Relaxed structures: Im-3m Ta(110) on Pnma GeS(100)

13 cells of Ta(110) on 6 of GeS(100), with [1-15] along [021]; the film is strained by −1.3% and −3.2% in the plane and +2.4% along its normal. The learned potential PET-MAD placed the film on the substrate, for up to three pairs of terminations. DFT then relaxed up to 6 Å on each side of the interface, with the rest of the substrate held and the rest of the film rigid, and the same atoms of each slab alone.

The interface (Ge60S60Ta65), relaxed in r2SCAN+rVV10:
185
Lattice="7.2042 4.4093 0 -7.2042 8.8186 0 0 0 50.4" pbc="T T F"
Ge -0.901 2.646 7.428
Ge 2.701 2.646 7.428
Ge -4.503 7.055 7.428
Ge -0.901 7.055 7.428
Ge 2.701 7.055 7.428
Ge -0.901 11.465 7.428
S -2.699 4.247 7.739
S 0.903 4.247 7.739
S 4.505 4.247 7.739
S -6.301 8.656 7.739
S -2.699 8.656 7.739
S 0.903 8.656 7.739
S -0.897 2.056 9.77
S 2.705 2.056 9.77
S -4.499 6.465 9.77
S -0.897 6.465 9.77
S 2.705 6.465 9.77
S -0.897 10.875 9.77
Ge -2.698 4.867 10.071
Ge 0.904 4.867 10.071
Ge 4.506 4.867 10.071
Ge -6.3 9.276 10.071
Ge -2.698 9.276 10.071
Ge 0.904 9.276 10.071
Ge -0.9 3.83 12.793
Ge 2.702 3.83 12.793
Ge -4.503 8.24 12.793
Ge -0.9 8.239 12.793
Ge 2.702 8.239 12.793
Ge -0.9 12.649 12.793
S 0.901 2.235 13.088
S -2.702 6.644 13.088
S 0.9 6.644 13.088
S 4.503 6.644 13.088
S -2.702 11.054 13.088
S 0.901 11.054 13.088
S -0.9 4.44 15.158
S 2.702 4.44 15.158
S 6.304 4.44 15.158
S -4.503 8.849 15.158
S -0.9 8.849 15.158
S 2.702 8.849 15.158
Ge 0.9 1.626 15.453
Ge -2.702 6.035 15.453
Ge 0.9 6.035 15.453
Ge 4.503 6.035 15.453
Ge -2.702 10.444 15.453
Ge 0.9 10.444 15.453
Ge -0.901 2.784 18.052
Ge 2.702 2.784 18.052
Ge -4.503 7.193 18.052
Ge -0.9 7.193 18.052
Ge 2.702 7.193 18.052
Ge -0.901 11.602 18.052
S -2.702 4.379 18.348
S 0.9 4.379 18.348
S 4.503 4.379 18.348
S -6.304 8.788 18.348
S -2.702 8.788 18.348
S 0.9 8.788 18.348
S -0.9 2.174 20.418
S 2.702 2.174 20.418
S -4.503 6.584 20.418
S -0.901 6.584 20.418
S 2.702 6.584 20.418
S -0.9 10.993 20.418
Ge 0.9 0.579 20.713
Ge -2.702 4.988 20.713
Ge 0.9 4.988 20.713
Ge 4.503 4.988 20.713
Ge -2.702 9.398 20.713
Ge 0.9 9.398 20.713
Ge -0.9 3.83 23.312
Ge 2.702 3.83 23.312
Ge -4.503 8.24 23.312
Ge -0.9 8.239 23.312
Ge 2.702 8.239 23.312
Ge -0.9 12.649 23.312
S 0.901 2.235 23.607
S -2.702 6.644 23.607
S 0.9 6.644 23.607
S 4.503 6.644 23.607
S -2.702 11.054 23.607
S 0.901 11.054 23.607
S -0.9 4.44 25.677
S 2.702 4.44 25.677
S 6.304 4.44 25.677
S -4.503 8.849 25.677
S -0.9 8.849 25.677
S 2.702 8.849 25.677
Ge 0.9 1.626 25.972
Ge -2.702 6.035 25.972
Ge 0.9 6.035 25.972
Ge 4.503 6.035 25.972
Ge -2.702 10.444 25.972
Ge 0.9 10.444 25.972
Ge 2.71 3.177 28.014
Ge -0.858 12.045 27.961
Ge -4.526 7.438 28.437
S 4.516 4.66 28.516
Ge 2.752 7.149 28.591
Ge -0.826 2.739 28.788
S -6.301 8.913 28.796
S -2.855 9.008 28.758
S -2.699 4.175 28.882
S 0.962 4.388 28.968
S 0.691 8.881 29.144
Ge -1.259 7.416 29.286
Ge 2.016 6.062 30.909
Ge -3.98 6.293 31.229
Ge 0.994 9.6 31.265
Ge -2.86 11.296 31.294
Ge -0.836 2.063 31.374
Ge 4.224 4.998 31.587
S -0.317 11.524 31.561
S -0.845 4.977 31.759
S -1.465 8 31.755
S 1.813 2.809 31.916
S 3.418 7.921 31.932
S -4.664 8.633 31.877
Ta -0.181 6.749 33.477
Ta -3.014 7.222 33.538
Ta -0.751 9.587 33.461
Ta 0.842 1.338 33.63
Ta -2.39 4.519 33.597
Ta -5.86 7.458 33.607
Ta 1.995 9.197 33.636
Ta -3.551 9.942 33.613
Ta -1.389 12.306 33.65
Ta 3.105 3.785 33.747
Ta 0.358 4.036 33.651
Ta 2.53 6.449 33.658
Ta 5.325 6.17 33.758
Ta -1.876 8.355 35.947
Ta 1.966 2.569 36.024
Ta 6.971 4.59 36.036
Ta 1.417 5.298 36.029
Ta -1.334 5.665 35.968
Ta -4.11 5.988 35.998
Ta 3.629 7.704 36.029
Ta 0.847 8.005 35.969
Ta -4.65 8.676 35.995
Ta 0.327 10.705 35.971
Ta -2.44 11.062 36.011
Ta -0.798 2.94 36.059
Ta 4.191 4.975 36.072
Ta 0.873 1.395 38.386
Ta 3.09 3.769 38.386
Ta 0.319 4.108 38.386
Ta -2.452 4.447 38.386
Ta 5.306 6.143 38.386
Ta 2.536 6.482 38.386
Ta -0.235 6.822 38.386
Ta -3.006 7.161 38.386
Ta -5.777 7.5 38.386
Ta 1.981 9.196 38.386
Ta -0.789 9.535 38.386
Ta -3.56 9.874 38.386
Ta -1.344 12.248 38.386
Ta 1.981 2.583 40.794
Ta -0.79 2.922 40.794
Ta 6.969 4.618 40.794
Ta 4.198 4.957 40.794
Ta 1.427 5.296 40.794
Ta -1.344 5.635 40.794
Ta -4.115 5.974 40.794
Ta 3.644 7.67 40.794
Ta 0.873 8.009 40.794
Ta -1.898 8.349 40.794
Ta -4.669 8.688 40.794
Ta 0.319 10.723 40.794
Ta -2.452 11.062 40.794
Ta 0.873 1.394 43.058
Ta 3.09 3.768 43.058
Ta 0.319 4.108 43.058
Ta -2.452 4.447 43.058
Ta 5.306 6.143 43.058
Ta 2.536 6.482 43.058
Ta -0.235 6.821 43.058
Ta -3.006 7.16 43.058
Ta -5.777 7.499 43.058
Ta 1.982 9.195 43.058
Ta -0.789 9.534 43.058
Ta -3.56 9.874 43.058
Ta -1.343 12.248 43.058

The strained slab of Im-3m Ta(110) alone (Ta65), relaxed in r2SCAN+rVV10:
65
Lattice="7.2042 4.4093 0 -7.2042 8.8186 0 0 0 22.4" pbc="T T F"
Ta 0.951 1.314 6.53
Ta 3.168 3.688 6.53
Ta 0.397 4.028 6.53
Ta -2.374 4.367 6.53
Ta 5.384 6.063 6.53
Ta 2.613 6.402 6.529
Ta -0.157 6.741 6.53
Ta -2.928 7.08 6.53
Ta -5.699 7.419 6.53
Ta 2.059 9.115 6.53
Ta -0.711 9.454 6.53
Ta -3.482 9.794 6.529
Ta -1.265 12.168 6.53
Ta 2.059 2.501 8.843
Ta -0.712 2.841 8.843
Ta 7.047 4.536 8.843
Ta 4.276 4.876 8.843
Ta 1.505 5.215 8.843
Ta -1.266 5.554 8.843
Ta -4.037 5.893 8.843
Ta 3.722 7.589 8.843
Ta 0.951 7.928 8.843
Ta -1.82 8.267 8.843
Ta -4.591 8.607 8.843
Ta 0.397 10.642 8.843
Ta -2.374 10.981 8.843
Ta 0.951 1.314 11.202
Ta 3.168 3.688 11.202
Ta 0.397 4.027 11.202
Ta -2.374 4.367 11.202
Ta 5.385 6.062 11.202
Ta 2.614 6.402 11.202
Ta -0.157 6.741 11.202
Ta -2.928 7.08 11.202
Ta -5.699 7.419 11.202
Ta 2.06 9.115 11.202
Ta -0.711 9.454 11.202
Ta -3.482 9.794 11.202
Ta -1.265 12.168 11.202
Ta 2.059 2.502 13.61
Ta -0.711 2.841 13.61
Ta 7.047 4.537 13.61
Ta 4.276 4.876 13.61
Ta 1.505 5.215 13.61
Ta -1.266 5.554 13.61
Ta -4.036 5.894 13.61
Ta 3.722 7.59 13.61
Ta 0.951 7.929 13.61
Ta -1.82 8.268 13.61
Ta -4.591 8.607 13.61
Ta 0.397 10.642 13.61
Ta -2.374 10.981 13.61
Ta 0.951 1.313 15.874
Ta 3.168 3.688 15.874
Ta 0.397 4.027 15.874
Ta -2.374 4.366 15.874
Ta 5.385 6.062 15.874
Ta 2.614 6.401 15.874
Ta -0.157 6.74 15.874
Ta -2.928 7.079 15.874
Ta -5.699 7.419 15.874
Ta 2.06 9.114 15.874
Ta -0.711 9.454 15.874
Ta -3.482 9.793 15.874
Ta -1.265 12.167 15.874
